Relaxed structures: Pm-3n W(111) on Fm-3m ZrO2(111)

1 cell of W(111) on 4 of ZrO2(111), with [1-10] along [10-1]; the film is strained by +0.9% and +0.9% in the plane and −0.7% along its normal. The learned potential PET-MAD placed the film on the substrate, for up to three pairs of terminations. DFT then relaxed up to 6 Å on each side of the interface, with the rest of the substrate held and the rest of the film rigid, and the same atoms of each slab alone.

The strained slab of Pm-3n W(111) alone (W32), relaxed in r2SCAN+rVV10:
32
Lattice="7.1852 0 0 -3.5926 6.2226 0 0 0 24" pbc="T T F"
W 1.819 1.033 6.816
W 6.102 0.56 7.473
W 2.838 3.784 7.475
W 0.079 4.995 7.471
W -1.78 3.11 8.002
W 3.578 0.996 8.68
W 0.965 2.586 8.682
W -2.701 5.752 8.68
W 1.811 5.185 9.512
W -0.869 1.583 10.188
W 3.629 3.086 10.189
W -0.91 4.659 10.185
W 1.811 1.036 10.897
W 4.498 0.508 11.611
W 0.928 3.626 11.616
W 3.605 5.199 11.614
W -1.78 3.111 12.333
W 0.021 1.033 13.072
W 2.705 2.589 13.073
W -0.88 5.708 13.073
W 1.814 5.186 13.8
W 4.562 1.57 14.486
W -0.022 3.147 14.487
W 4.494 4.614 14.485
W 1.817 1.037 15.147
W 6.347 0.446 15.965
W 2.633 3.629 15.962
W 0.066 5.251 15.961
W -1.774 3.113 16.688
W 3.508 1.326 17.154
W 0.726 2.343 17.158
W -2.357 5.662 17.161

The interface (O56W32Zr28), relaxed in r2SCAN+rVV10:
116
Lattice="7.1852 0 0 -3.5926 6.2226 0 0 0 44.8" pbc="T T F"
O 0.003 2.074 6.538
O 3.596 2.074 6.538
O -1.793 5.186 6.538
O 1.799 5.186 6.538
Zr 1.795 3.103 7.333
Zr 5.387 3.103 7.333
Zr -0.002 6.214 7.333
Zr 3.591 6.214 7.333
O 1.798 1.035 8.072
O 5.391 1.035 8.072
O 0.002 4.146 8.072
O 3.595 4.146 8.072
O -1.796 3.109 9.48
O 1.797 3.109 9.48
O -3.592 6.221 9.48
O 0.001 6.221 9.48
Zr 1.792 1.035 10.226
Zr 5.385 1.035 10.226
Zr -0.005 4.146 10.226
Zr 3.588 4.146 10.226
O 0.001 2.072 10.955
O 3.593 2.072 10.955
O -1.796 5.184 10.955
O 1.797 5.184 10.955
O 1.796 1.037 12.425
O 5.389 1.037 12.425
O 0 4.148 12.425
O 3.593 4.148 12.425
Zr 0 2.074 13.158
Zr 3.593 2.074 13.158
Zr -1.796 5.186 13.158
Zr 1.796 5.186 13.158
O 0 0 13.891
O 3.593 0 13.891
O -1.796 3.111 13.891
O 1.796 3.111 13.891
O 0 2.074 15.358
O 3.593 2.074 15.358
O -1.796 5.186 15.358
O 1.796 5.186 15.358
Zr 0 0 16.091
Zr 3.593 0 16.091
Zr -1.796 3.111 16.091
Zr 1.796 3.111 16.091
O 1.796 1.037 16.825
O 5.389 1.037 16.825
O 0 4.148 16.825
O 3.593 4.148 16.825
O 0 0 18.291
O 3.593 0 18.291
O -1.796 3.111 18.291
O 1.796 3.111 18.291
Zr 1.796 1.037 19.025
Zr 5.389 1.037 19.025
Zr 0 4.148 19.025
Zr 3.593 4.148 19.025
O 0 2.074 19.758
O 3.593 2.074 19.758
O -1.796 5.186 19.758
O 1.796 5.186 19.758
O 1.796 1.038 21.132
O 5.389 0.914 21.277
O 0.108 4.208 21.275
O 3.486 4.21 21.275
Zr 1.796 5.185 21.944
Zr -0.016 2.086 21.966
Zr 3.611 2.082 21.967
Zr -1.799 5.165 21.966
O -1.796 3.112 22.301
O 0.165 0.101 22.791
O 3.422 0.088 22.79
O 1.804 2.92 22.792
O 1.797 5.187 24.007
O -0.214 2.228 24.282
O 3.836 2.177 24.282
O -1.824 4.923 24.285
Zr 3.59 0.072 24.849
Zr 1.734 3.07 24.85
Zr -3.528 6.188 24.85
O 1.797 1.038 25.344
Zr -1.796 3.11 25.41
O 5.466 0.766 25.803
O 3.323 4.212 25.8
O 0.197 4.347 25.802
W 5.796 0.677 27.778
W 3.084 3.978 27.777
W 0.113 4.678 27.777
W -1.794 3.112 28.495
W 3.562 0.857 29.103
W 1.076 2.654 29.102
W -2.829 5.828 29.102
W 1.8 5.185 29.923
W -0.85 1.591 30.59
W 3.606 3.06 30.589
W -0.945 4.684 30.588
W 1.801 1.038 31.254
W 4.499 0.532 32.01
W 0.891 3.631 32.017
W 3.605 5.175 32.018
W -1.792 3.112 32.743
W 0.013 1.04 33.465
W 2.694 2.584 33.465
W -0.899 5.713 33.464
W 1.801 5.188 34.171
W 4.527 1.57 34.89
W -0.024 3.133 34.888
W 4.489 4.635 34.888
W 1.803 1.04 35.574
W 6.314 0.469 36.384
W 2.646 3.638 36.381
W 0.041 5.23 36.377
W -1.79 3.112 37.07
W 3.518 1.211 37.629
W 0.788 2.436 37.625
W -2.487 5.69 37.628
W 1.802 5.19 38.23

The strained slab of Pm-3n W(111) alone (W32), relaxed in r2SCAN+rVV10:
32
Lattice="7.1852 0 0 -3.5926 6.2226 0 0 0 24" pbc="T T F"
W 5.964 0.564 6.838
W 2.917 3.881 6.841
W 0.135 4.869 6.835
W -1.782 3.107 7.351
W 3.563 0.966 8.025
W 0.988 2.584 8.031
W -2.716 5.769 8.026
W 1.807 5.18 8.845
W -0.862 1.589 9.514
W 3.629 3.067 9.511
W -0.933 4.66 9.514
W 1.807 1.032 10.201
W 4.498 0.52 10.94
W 0.905 3.62 10.944
W 3.609 5.178 10.945
W -1.787 3.105 11.675
W 0.019 1.032 12.395
W 2.7 2.577 12.396
W -0.893 5.705 12.395
W 1.808 5.181 13.101
W 4.533 1.563 13.82
W -0.017 3.126 13.818
W 4.495 4.628 13.818
W 1.81 1.033 14.504
W 6.32 0.462 15.314
W 2.653 3.631 15.312
W 0.048 5.223 15.307
W -1.784 3.105 16
W 3.525 1.204 16.559
W 0.795 2.429 16.555
W -2.481 5.683 16.558
W 1.808 5.183 17.16
